Relaxed structures from a DFT study of the reaction O-Zr(NMe2)3* + H → O-Zr(NMe2)2* + HNMe2 (ligand's removal by a hydrogen atom; following O-H* + Zr(NMe2)4 → O-Zr(NMe2)3* + HNMe2; the grafted Zr is bonded to one O and one OH of the surface) on α-cristobalite SiO2(101) with 4.9 single silanols per nm²

They can include metastable forms and reference structures, such as a clean host or a free molecule. Learned potentials proposed many of the starting structures, and made any amorphous part.

A slab (C6H34N3O64Si32Zr, net moment 1 μB), relaxed in r2SCAN+rVV10 with the first 40 atoms held:
140
Lattice="12.8567 0 0 -2.0524 12.6918 0 0 0 25" pbc="T T F"
H 7.08 2.814 6
H 3.353 5.987 6
H -0.375 9.16 6
H 8.755 12.333 6
H 1.73 0.184 6.474
H 10.859 3.357 6.474
H 7.132 6.53 6.474
H 3.405 9.703 6.474
O 5.86 1.102 7.332
O 2.133 4.275 7.332
O 11.262 7.448 7.332
O 7.535 10.621 7.332
Si 6.589 2.542 7.355
Si 2.862 5.715 7.355
Si -0.866 8.888 7.355
Si 8.264 12.061 7.355
Si 2.254 0.295 7.843
O 9.267 0.518 7.774
Si 11.383 3.467 7.843
O 5.539 3.691 7.774
Si 7.656 6.64 7.843
O 1.812 6.864 7.774
Si 3.929 9.813 7.843
O 10.941 10.037 7.774
O 0 2.816 7.898
O 9.129 5.989 7.898
O 5.402 9.162 7.898
O 1.675 12.335 7.898
Si 5.232 0.017 8.345
O 2.383 1.84 8.29
Si 1.505 3.19 8.345
O 11.512 5.013 8.29
Si 10.634 6.363 8.345
O 7.785 8.186 8.29
Si 6.907 9.536 8.345
O 4.058 11.358 8.29
O 7.806 2.577 8.414
O 4.078 5.75 8.414
O 0.351 8.923 8.414
O 9.481 12.096 8.414
Si 9.104 1.72 8.849
Si 5.381 4.895 8.848
Si 10.773 11.238 8.848
O 10.409 2.673 8.864
O 6.681 5.851 8.862
Si 1.65 8.065 8.856
O 2.953 9.019 8.864
O -0.773 12.184 8.867
O 5.232 0.619 9.85
O 1.545 3.794 9.84
O 10.69 7.01 9.819
O 6.955 10.176 9.821
O 8.886 1.156 10.344
O 5.212 4.329 10.349
O 10.498 10.671 10.335
O 1.463 7.496 10.36
O 9.289 5.272 11.19
O 5.477 8.505 11.202
Si 4.619 0.38 11.329
O 0.151 2.082 11.272
Si 0.918 3.508 11.298
Si 10.035 6.706 11.253
Si 6.284 9.909 11.253
O 1.761 11.664 11.319
O -0.124 4.704 11.632
O 8.975 7.873 11.601
O 5.28 11.116 11.602
O 3.633 1.598 11.718
Si 9.424 1.327 11.86
Si 5.717 4.549 11.871
Si 1.938 7.679 11.898
O -0.35 10.14 11.927
Si 11.039 10.799 11.851
O 10.89 0.678 12.001
O 7.191 3.933 12.101
O 3.423 7.085 12.125
O 9.562 2.883 12.281
Si 8.742 4.27 12.347
O 5.833 6.118 12.251
Si 4.967 7.474 12.348
O 2.025 9.233 12.331
O -1.675 12.337 12.331
O 5.807 0.366 12.43
Si 12.416 1.047 12.38
O 2.071 3.546 12.429
O 11.191 6.723 12.385
O 7.442 9.88 12.384
Si 1.142 10.593 12.367
Si 8.749 9.001 12.737
O 8.394 0.558 12.834
Si 3.435 2.761 12.84
O 4.678 3.793 12.833
Si -0.353 5.846 12.753
O 0.914 6.85 12.842
O 10.03 9.985 12.83
Si 5.094 12.224 12.771
O 12.538 1.735 13.842
O 8.964 5.001 13.795
O 5.177 8.187 13.809
O 1.141 11.223 13.842
H 9.869 4.956 14.136
H 6.087 8.17 14.137
O -0.706 5.139 14.181
H 8.668 7.335 14.22
O 8.408 8.264 14.155
H 4.965 10.517 14.183
O 4.954 11.481 14.209
O 3.361 2.199 14.345
H -0.379 4.239 14.303
H 0.348 1.322 14.451
H 2.567 1.702 14.659
H 2.904 9.747 14.959
H 1.504 0.763 15.201
H -0.951 9.121 15.292
H 5.25 0.003 15.52
H 10.199 9.488 15.561
Zr 0.416 11.73 15.609
C 2.847 9.567 16.03
C 11.197 9.553 16.007
H 2.947 8.49 16.217
N -1.302 10.923 16.323
H 5.196 1.511 16.44
C 5.03 0.429 16.502
H 3.704 10.057 16.517
N 1.602 10.06 16.558
H 9.589 11.611 16.656
N 3.674 0.138 16.902
H 11.208 8.919 16.906
C 10.57 11.585 17.149
H 5.753 0.009 17.218
H -1.993 12.619 17.344
C 1.399 9.693 17.934
H 1.408 8.6 18.042
H 10.442 11.075 18.116
C 3.324 0.655 18.196
H 3.446 1.747 18.228
H 0.444 10.077 18.294
H 2.286 0.422 18.442
H 2.206 10.082 18.572
H 3.966 0.232 18.983

A slab (C6H34N3O64Si32Zr, net moment 1 μB), relaxed in r2SCAN+rVV10 with the first 40 atoms held:
140
Lattice="12.8567 0 0 -2.0524 12.6918 0 0 0 25" pbc="T T F"
H 7.08 2.814 6
H 3.353 5.987 6
H -0.375 9.16 6
H 8.755 12.333 6
H 1.73 0.184 6.474
H 10.859 3.357 6.474
H 7.132 6.53 6.474
H 3.405 9.703 6.474
O 5.86 1.102 7.332
O 2.133 4.275 7.332
O 11.262 7.448 7.332
O 7.535 10.621 7.332
Si 6.589 2.542 7.355
Si 2.862 5.715 7.355
Si -0.866 8.888 7.355
Si 8.264 12.061 7.355
Si 2.254 0.295 7.843
O 9.267 0.518 7.774
Si 11.383 3.467 7.843
O 5.539 3.691 7.774
Si 7.656 6.64 7.843
O 1.812 6.864 7.774
Si 3.929 9.813 7.843
O 10.941 10.037 7.774
O 0 2.816 7.898
O 9.129 5.989 7.898
O 5.402 9.162 7.898
O 1.675 12.335 7.898
Si 5.232 0.017 8.345
O 2.383 1.84 8.29
Si 1.505 3.19 8.345
O 11.512 5.013 8.29
Si 10.634 6.363 8.345
O 7.785 8.186 8.29
Si 6.907 9.536 8.345
O 4.058 11.358 8.29
O 7.806 2.577 8.414
O 4.078 5.75 8.414
O 0.351 8.923 8.414
O 9.481 12.096 8.414
Si 10.775 11.239 8.847
Si 9.105 1.72 8.851
O 10.409 2.674 8.864
Si 5.379 4.893 8.853
O 6.682 5.849 8.863
Si 1.649 8.064 8.85
O 2.953 9.019 8.865
O -0.774 12.188 8.867
O 5.228 0.643 9.843
O 1.509 3.813 9.826
O 10.697 7.011 9.819
O 6.96 10.167 9.826
O 1.453 7.48 10.346
O 10.531 10.663 10.337
O 8.907 1.156 10.351
O 5.204 4.334 10.358
O 9.324 5.257 11.192
O 5.505 8.475 11.205
Si 4.629 0.391 11.328
Si 0.935 3.551 11.307
Si 10.046 6.703 11.253
Si 6.296 9.887 11.261
O 1.78 11.668 11.28
O 0.191 2.115 11.36
O 8.973 7.859 11.597
O 5.283 11.086 11.612
O -0.125 4.73 11.654
O 3.633 1.581 11.77
Si 9.449 1.316 11.869
Si 5.724 4.526 11.881
Si 1.957 7.671 11.871
Si 11.072 10.798 11.852
O 10.926 0.689 12.012
O -0.314 10.144 11.96
O 7.21 3.925 12.07
O 3.431 7.052 12.08
O 9.571 2.871 12.305
O 2.152 3.671 12.345
Si 8.755 4.26 12.343
O 5.837 6.093 12.283
Si 4.967 7.449 12.343
O 2.073 9.229 12.277
Si 1.199 10.591 12.339
O -1.642 12.334 12.327
O 5.83 0.361 12.414
Si 12.451 1.043 12.425
O 11.196 6.747 12.393
O 7.454 9.86 12.394
Si 8.772 8.992 12.733
O 8.421 0.525 12.832
Si -0.342 5.88 12.764
O 0.925 6.884 12.843
O 10.051 9.98 12.818
Si 5.107 12.207 12.772
Si 3.414 2.781 12.855
O 4.727 3.739 12.86
O 8.954 5.007 13.788
O 5.119 8.175 13.804
O 1.283 11.205 13.82
O 12.574 1.663 13.915
H 9.849 4.948 14.152
O -0.688 5.214 14.214
H 8.656 7.301 14.18
H 6.012 8.177 14.171
O 8.505 8.257 14.169
H 4.846 10.515 14.178
O 4.961 11.471 14.213
O 3.022 2.318 14.32
H -0.268 4.37 14.413
H 0.239 1.147 14.566
H 11.201 8.482 14.583
H 0.086 8.789 14.681
H 3.288 1.598 14.969
C -0.851 8.827 15.24
H 1.039 0.103 15.61
Zr 0.515 11.63 15.581
N -1.131 10.16 15.714
H 3.107 12.234 15.67
H 2.402 9.167 15.922
H 9.674 9.835 15.884
H 5.503 1.225 15.997
H -0.783 8.117 16.077
N 3.482 0.664 16.334
C 4.911 0.369 16.351
C 10.509 10.235 16.473
H 10.298 11.265 16.752
C 1.998 9.194 16.937
H 3.657 2.626 17.096
H 1.444 8.257 17.106
N 1.164 10.352 17.127
H 2.05 1.892 17.219
C 3.118 1.689 17.291
H 5.265 0.089 17.352
H 10.579 9.614 17.378
H 2.843 9.2 17.638
H 3.352 1.382 18.321
C 0.611 10.467 18.449
H -0.008 11.367 18.53
H -0.018 9.601 18.708
H 1.403 10.534 19.207

A slab (C6H34N3O64Si32Zr, net moment 1 μB), relaxed in r2SCAN+rVV10 with the first 40 atoms held:
140
Lattice="12.8567 0 0 -2.0524 12.6918 0 0 0 25" pbc="T T F"
H 7.08 2.814 6
H 3.353 5.987 6
H -0.375 9.16 6
H 8.755 12.333 6
H 1.73 0.184 6.474
H 10.859 3.357 6.474
H 7.132 6.53 6.474
H 3.405 9.703 6.474
O 5.86 1.102 7.332
O 2.133 4.275 7.332
O 11.262 7.448 7.332
O 7.535 10.621 7.332
Si 6.589 2.542 7.355
Si 2.862 5.715 7.355
Si -0.866 8.888 7.355
Si 8.264 12.061 7.355
Si 2.254 0.295 7.843
O 9.267 0.518 7.774
Si 11.383 3.467 7.843
O 5.539 3.691 7.774
Si 7.656 6.64 7.843
O 1.812 6.864 7.774
Si 3.929 9.813 7.843
O 10.941 10.037 7.774
O 0 2.816 7.898
O 9.129 5.989 7.898
O 5.402 9.162 7.898
O 1.675 12.335 7.898
Si 5.232 0.017 8.345
O 2.383 1.84 8.29
Si 1.505 3.19 8.345
O 11.512 5.013 8.29
Si 10.634 6.363 8.345
O 7.785 8.186 8.29
Si 6.907 9.536 8.345
O 4.058 11.358 8.29
O 7.806 2.577 8.414
O 4.078 5.75 8.414
O 0.351 8.923 8.414
O 9.481 12.096 8.414
Si 10.779 11.239 8.849
Si 9.108 1.72 8.854
O 10.407 2.679 8.863
Si 5.376 4.89 8.858
O 6.68 5.845 8.864
Si 1.65 8.066 8.854
O 2.954 9.018 8.863
O -0.775 12.192 8.864
O 5.227 0.638 9.84
O 1.511 3.862 9.803
O 10.665 7.003 9.824
O 6.948 10.171 9.823
O 10.562 10.662 10.341
O 8.946 1.156 10.36
O 5.182 4.325 10.363
O 1.452 7.502 10.356
O 0.116 2.159 11.233
Si 0.861 3.6 11.247
O 9.193 5.338 11.224
O 5.459 8.507 11.209
Si 4.585 0.411 11.308
Si 9.981 6.753 11.256
Si 6.255 9.92 11.25
O 1.73 11.696 11.299
O -0.19 4.782 11.59
O 8.957 7.957 11.581
O 5.246 11.135 11.566
O 3.594 1.634 11.669
Si 9.413 1.37 11.899
Si 5.646 4.53 11.904
Si 1.912 7.712 11.896
Si 11.055 10.858 11.868
O 7.125 3.934 12.149
O 3.387 7.101 12.14
O -0.342 10.219 12.088
O 10.892 0.791 12.173
O 9.501 2.936 12.286
O 2.044 3.675 12.332
O 5.764 6.101 12.274
O 2.025 9.265 12.306
O -1.674 12.418 12.266
O 5.776 0.408 12.41
Si 12.453 1.134 12.387
Si 8.67 4.314 12.374
O 11.128 6.77 12.4
Si 4.933 7.481 12.355
O 7.398 9.92 12.397
Si 1.188 10.652 12.426
Si -0.403 5.903 12.739
Si 8.732 9.072 12.735
Si 5.054 12.241 12.737
O 8.36 0.569 12.826
Si 3.314 2.776 12.794
O 0.862 6.907 12.835
O 9.991 10.082 12.821
O 4.615 3.75 12.875
O -0.122 1.821 13.837
O 8.899 5.031 13.826
O 5.16 8.2 13.807
O 1.376 11.3 13.873
H 0.818 1.867 14.095
H 6.071 8.188 14.134
H 4.9 10.515 14.145
O 2.818 2.161 14.189
H 9.805 4.983 14.162
O -0.739 5.179 14.163
H 8.69 7.399 14.219
O 8.432 8.327 14.156
O 4.871 11.48 14.164
H -0.38 4.295 14.299
H -1.19 9.195 14.817
H 3.312 1.588 14.885
H -1.18 10.964 14.851
H 5.522 2.096 15.291
H 5.848 0.364 15.386
C -1.13 10.072 15.475
H 3.168 8.974 15.566
Zr 1.654 11.563 15.849
C 5.386 1.205 15.921
H 10.852 10.054 16.135
N 3.973 0.941 16.198
N 0.104 10.035 16.218
H 4.732 9.428 16.251
C 3.66 9.34 16.474
H 5.96 1.351 16.845
H 3.547 2.929 16.781
H 0.003 8.04 16.801
N 3.098 10.601 16.9
C 3.429 1.9 17.146
H 0.197 11.914 17.075
H 3.551 8.564 17.246
H 2.369 1.704 17.3
C 0.111 9.035 17.253
H 1.042 9.075 17.815
H 4.837 11.358 17.835
H -0.733 9.173 17.939
C 3.776 11.162 18.048
H 3.936 1.832 18.118
H 3.31 12.104 18.348
H 3.73 10.482 18.91

A slab (C4H27N2O64Si32Zr, net moment 1 μB), relaxed in r2SCAN+rVV10 with the first 40 atoms held:
130
Lattice="12.8567 0 0 -2.0524 12.6918 0 0 0 25" pbc="T T F"
H 7.08 2.814 6
H 3.353 5.987 6
H -0.375 9.16 6
H 8.755 12.333 6
H 1.73 0.184 6.474
H 10.859 3.357 6.474
H 7.132 6.53 6.474
H 3.405 9.703 6.474
O 5.86 1.102 7.332
O 2.133 4.275 7.332
O 11.262 7.448 7.332
O 7.535 10.621 7.332
Si 6.589 2.542 7.355
Si 2.862 5.715 7.355
Si -0.866 8.888 7.355
Si 8.264 12.061 7.355
Si 2.254 0.295 7.843
O 9.267 0.518 7.774
Si 11.383 3.467 7.843
O 5.539 3.691 7.774
Si 7.656 6.64 7.843
O 1.812 6.864 7.774
Si 3.929 9.813 7.843
O 10.941 10.037 7.774
O 0 2.816 7.898
O 9.129 5.989 7.898
O 5.402 9.162 7.898
O 1.675 12.335 7.898
Si 5.232 0.017 8.345
O 2.383 1.84 8.29
Si 1.505 3.19 8.345
O 11.512 5.013 8.29
Si 10.634 6.363 8.345
O 7.785 8.186 8.29
Si 6.907 9.536 8.345
O 4.058 11.358 8.29
O 7.806 2.577 8.414
O 4.078 5.75 8.414
O 0.351 8.923 8.414
O 9.481 12.096 8.414
Si 1.65 8.063 8.849
Si 9.112 1.722 8.854
O 10.406 2.683 8.864
Si 5.374 4.891 8.865
O 6.68 5.846 8.862
O 2.952 9.021 8.864
Si 10.779 11.237 8.852
O -0.775 12.19 8.863
O 5.226 0.642 9.84
O 1.5 3.875 9.792
O 10.645 7.007 9.824
O 6.951 10.176 9.822
O 1.458 7.471 10.338
O 10.567 10.652 10.343
O 8.975 1.153 10.368
O 5.181 4.357 10.38
Si 0.842 3.663 11.242
O 9.123 5.396 11.239
O 5.421 8.54 11.208
Si 6.239 9.935 11.235
Si 4.498 0.483 11.276
O 0.067 2.235 11.253
Si 9.946 6.792 11.255
O 1.619 11.782 11.281
O -0.207 4.865 11.538
O 5.23 11.169 11.522
O 3.576 1.747 11.607
O 8.943 8.023 11.566
Si 9.418 1.414 11.909
Si 5.593 4.566 11.939
Si 1.886 7.742 11.874
Si 11.022 10.898 11.879
O 7.077 3.979 12.202
O 3.356 7.154 12.187
O 2.004 9.32 12.175
O -0.385 10.256 12.158
O -1.704 12.466 12.205
O 10.885 0.869 12.279
O 9.448 2.982 12.267
O 2.018 3.768 12.321
O 5.725 6.146 12.306
O 5.691 0.405 12.408
Si 12.47 1.197 12.423
Si 8.623 4.363 12.391
O 11.081 6.8 12.408
Si 4.904 7.526 12.375
O 7.354 9.962 12.406
Si 1.157 10.684 12.392
Si 5.016 12.305 12.637
Si -0.428 5.95 12.718
Si 8.703 9.119 12.735
O 8.325 0.596 12.811
Si 3.246 2.809 12.835
O 0.816 6.981 12.823
O 9.942 10.148 12.835
O 4.558 3.801 12.9
O 8.895 5.054 13.848
O 5.163 8.3 13.806
O 0.005 1.832 13.862
O 1.473 11.255 13.856
H 0.986 1.9 14.035
H 9.816 5.015 14.146
O -0.745 5.19 14.126
H 6.067 8.211 14.141
O 8.368 8.363 14.141
H 5.024 10.53 14.074
O 4.737 11.463 14.072
O 2.779 2.097 14.153
H 8.702 7.464 14.247
H -0.32 4.335 14.269
Zr 2.813 11.833 15.212
H 3.315 1.327 15.309
H -0.066 12.118 15.941
N 3.621 0.74 16.172
C 2.398 0.102 16.694
H 5.048 2.185 16.686
H 4.657 12.591 16.748
N 3.468 10.849 16.845
H 1.638 0.857 16.916
C 4.199 1.675 17.141
H 2.454 9.051 17.117
H 5.525 11.156 17.297
H 3.46 2.428 17.435
C 4.554 11.666 17.353
H 4.176 8.986 17.531
C 3.275 9.615 17.563
H 0.566 12.231 17.604
H 4.533 1.145 18.035
H 4.389 11.992 18.388
H 3.037 9.796 18.62

A slab (C4H27N2O64Si32Zr, net moment 1 μB), relaxed in r2SCAN+rVV10 with the first 40 atoms held:
130
Lattice="12.8567 0 0 -2.0524 12.6918 0 0 0 25" pbc="T T F"
H 7.08 2.814 6
H 3.353 5.987 6
H -0.375 9.16 6
H 8.755 12.333 6
H 1.73 0.184 6.474
H 10.859 3.357 6.474
H 7.132 6.53 6.474
H 3.405 9.703 6.474
O 5.86 1.102 7.332
O 2.133 4.275 7.332
O 11.262 7.448 7.332
O 7.535 10.621 7.332
Si 6.589 2.542 7.355
Si 2.862 5.715 7.355
Si -0.866 8.888 7.355
Si 8.264 12.061 7.355
Si 2.254 0.295 7.843
O 9.267 0.518 7.774
Si 11.383 3.467 7.843
O 5.539 3.691 7.774
Si 7.656 6.64 7.843
O 1.812 6.864 7.774
Si 3.929 9.813 7.843
O 10.941 10.037 7.774
O 0 2.816 7.898
O 9.129 5.989 7.898
O 5.402 9.162 7.898
O 1.675 12.335 7.898
Si 5.232 0.017 8.345
O 2.383 1.84 8.29
Si 1.505 3.19 8.345
O 11.512 5.013 8.29
Si 10.634 6.363 8.345
O 7.785 8.186 8.29
Si 6.907 9.536 8.345
O 4.058 11.358 8.29
O 7.806 2.577 8.414
O 4.078 5.75 8.414
O 0.351 8.923 8.414
O 9.481 12.096 8.414
Si 1.65 8.063 8.849
Si 9.112 1.722 8.854
O 10.405 2.683 8.863
Si 5.374 4.891 8.865
O 6.68 5.846 8.861
O 2.952 9.021 8.863
Si 10.779 11.237 8.852
O -0.775 12.191 8.862
O 5.225 0.643 9.839
O 1.5 3.876 9.791
O 10.645 7.006 9.825
O 6.949 10.178 9.821
O 1.459 7.471 10.338
O 10.569 10.652 10.344
O 8.975 1.151 10.367
O 5.182 4.356 10.379
Si 0.84 3.666 11.241
O 9.118 5.402 11.242
O 5.418 8.544 11.211
Si 6.237 9.938 11.235
Si 4.496 0.487 11.276
O 0.063 2.24 11.253
Si 9.944 6.795 11.255
O 1.616 11.786 11.282
O -0.207 4.87 11.536
O 5.228 11.173 11.522
O 3.575 1.752 11.605
O 8.945 8.03 11.563
Si 9.417 1.416 11.907
Si 5.592 4.567 11.939
Si 1.885 7.745 11.875
Si 11.022 10.902 11.88
O 7.075 3.98 12.207
O 3.355 7.158 12.191
O 2.003 9.323 12.172
O -0.386 10.26 12.164
O -1.705 12.471 12.202
O 10.882 0.87 12.28
O 9.447 2.985 12.259
O 2.015 3.771 12.322
O 5.724 6.148 12.303
O 5.689 0.409 12.408
Si 12.467 1.2 12.422
Si 8.622 4.364 12.391
O 11.078 6.801 12.41
Si 4.903 7.529 12.377
O 7.353 9.967 12.405
Si 1.157 10.688 12.395
Si 5.014 12.308 12.637
Si -0.43 5.954 12.718
Si 8.702 9.124 12.733
O 8.323 0.6 12.809
Si 3.244 2.812 12.834
O 0.813 6.986 12.823
O 9.94 10.153 12.835
O 4.554 3.805 12.9
O 5.165 8.299 13.809
O 0.004 1.835 13.861
O 8.898 5.049 13.85
O 1.477 11.257 13.859
H 0.984 1.901 14.034
H 9.82 5.013 14.143
O -0.743 5.191 14.125
H 6.071 8.211 14.141
O 8.365 8.366 14.138
H 5.021 10.534 14.076
O 4.735 11.467 14.071
O 2.777 2.098 14.151
H 8.71 7.472 14.248
H -0.319 4.335 14.265
Zr 2.814 11.847 15.214
H 3.317 1.34 15.311
H -0.056 12.127 15.956
N 3.626 0.757 16.175
C 2.407 0.118 16.702
H 5.052 2.206 16.68
H 4.664 12.618 16.724
N 3.485 10.871 16.845
H 1.644 0.873 16.92
C 4.208 1.693 17.14
H 2.48 9.072 17.142
H 5.549 11.187 17.258
C 4.577 11.693 17.332
H 3.468 2.443 17.441
H 4.211 9.009 17.514
C 3.311 9.636 17.567
H 0.577 12.254 17.616
H 4.551 1.163 18.032
H 4.431 12.019 18.37
H 3.099 9.818 18.63

A slab (C4H27N2O64Si32Zr, net moment 1 μB), relaxed in r2SCAN+rVV10 with the first 40 atoms held:
130
Lattice="12.8567 0 0 -2.0524 12.6918 0 0 0 25" pbc="T T F"
H 7.08 2.814 6
H 3.353 5.987 6
H -0.375 9.16 6
H 8.755 12.333 6
H 1.73 0.184 6.474
H 10.859 3.357 6.474
H 7.132 6.53 6.474
H 3.405 9.703 6.474
O 5.86 1.102 7.332
O 2.133 4.275 7.332
O 11.262 7.448 7.332
O 7.535 10.621 7.332
Si 6.589 2.542 7.355
Si 2.862 5.715 7.355
Si -0.866 8.888 7.355
Si 8.264 12.061 7.355
Si 2.254 0.295 7.843
O 9.267 0.518 7.774
Si 11.383 3.467 7.843
O 5.539 3.691 7.774
Si 7.656 6.64 7.843
O 1.812 6.864 7.774
Si 3.929 9.813 7.843
O 10.941 10.037 7.774
O 0 2.816 7.898
O 9.129 5.989 7.898
O 5.402 9.162 7.898
O 1.675 12.335 7.898
Si 5.232 0.017 8.345
O 2.383 1.84 8.29
Si 1.505 3.19 8.345
O 11.512 5.013 8.29
Si 10.634 6.363 8.345
O 7.785 8.186 8.29
Si 6.907 9.536 8.345
O 4.058 11.358 8.29
O 7.806 2.577 8.414
O 4.078 5.75 8.414
O 0.351 8.923 8.414
O 9.481 12.096 8.414
Si 9.108 1.723 8.842
Si 10.772 11.235 8.847
O 10.407 2.679 8.864
Si 5.378 4.892 8.853
O 6.68 5.849 8.862
Si 1.65 8.067 8.862
O 2.956 9.018 8.862
O -0.775 12.183 8.866
O 5.328 0.632 9.827
O 10.666 7.006 9.822
O 6.871 10.184 9.832
O 1.547 3.782 9.852
O 8.932 1.139 10.338
O 5.192 4.316 10.348
O 10.479 10.645 10.319
O 1.465 7.531 10.376
Si 4.557 0.394 11.216
O 9.193 5.33 11.201
O 1.764 11.656 11.187
O 0.066 2.132 11.261
Si 0.912 3.517 11.314
Si 9.995 6.738 11.255
O 5.488 8.492 11.28
Si 6.258 9.912 11.297
O 3.575 1.636 11.461
O 8.971 7.934 11.606
O -0.076 4.754 11.652
O 5.222 11.089 11.741
Si 11.044 10.81 11.825
Si 9.423 1.37 11.859
Si 5.644 4.504 11.891
Si 1.914 7.752 11.924
O -0.347 10.16 11.885
O 10.865 0.725 12.146
O 7.136 3.917 12.129
O 9.531 2.932 12.24
O 3.384 7.132 12.172
O -1.674 12.369 12.218
Si 8.683 4.302 12.348
O 5.739 6.065 12.294
O 2.012 9.306 12.344
Si 1.125 10.671 12.339
O 5.694 0.433 12.414
Si 12.428 1.061 12.378
O 11.147 6.715 12.386
Si 4.937 7.461 12.416
O 7.451 9.948 12.385
O 2.031 3.445 12.482
Si 8.754 9.061 12.749
O 8.327 0.626 12.794
Si 3.396 2.592 12.783
O 4.624 3.68 12.826
Si -0.364 5.895 12.762
O 10.04 10.033 12.834
Si 5.021 12.321 12.752
O 0.867 6.935 12.854
O 1.098 11.457 13.72
O 8.916 4.981 13.816
O -0.194 1.682 13.866
O 5.17 8.134 13.881
O 3.377 1.695 14.089
H 6.798 2.364 14.138
H 9.832 4.964 14.13
H 0.694 1.553 14.224
O -0.727 5.196 14.191
H 6.087 8.165 14.186
O 8.386 8.343 14.166
H 8.737 7.457 14.31
O 4.726 11.874 14.317
H -0.295 4.358 14.388
H 4.616 10.936 14.525
Zr 2.394 12.604 14.801
C 6.893 2.307 15.221
H 7.693 1.609 15.47
H 4.883 2.441 15.46
H 7.163 3.302 15.592
H 0.912 9.941 15.689
N 5.626 1.833 15.802
N 2.601 11.074 16.182
H 2.21 9.023 16.475
C 1.682 9.988 16.457
H 4.38 11.904 16.952
C 3.638 11.137 17.193
C 5.65 1.936 17.269
H 4.176 10.179 17.269
H 1.191 10.109 17.434
H 5.839 2.966 17.593
H 6.445 1.305 17.665
H 4.698 1.593 17.672
H 3.237 11.363 18.194
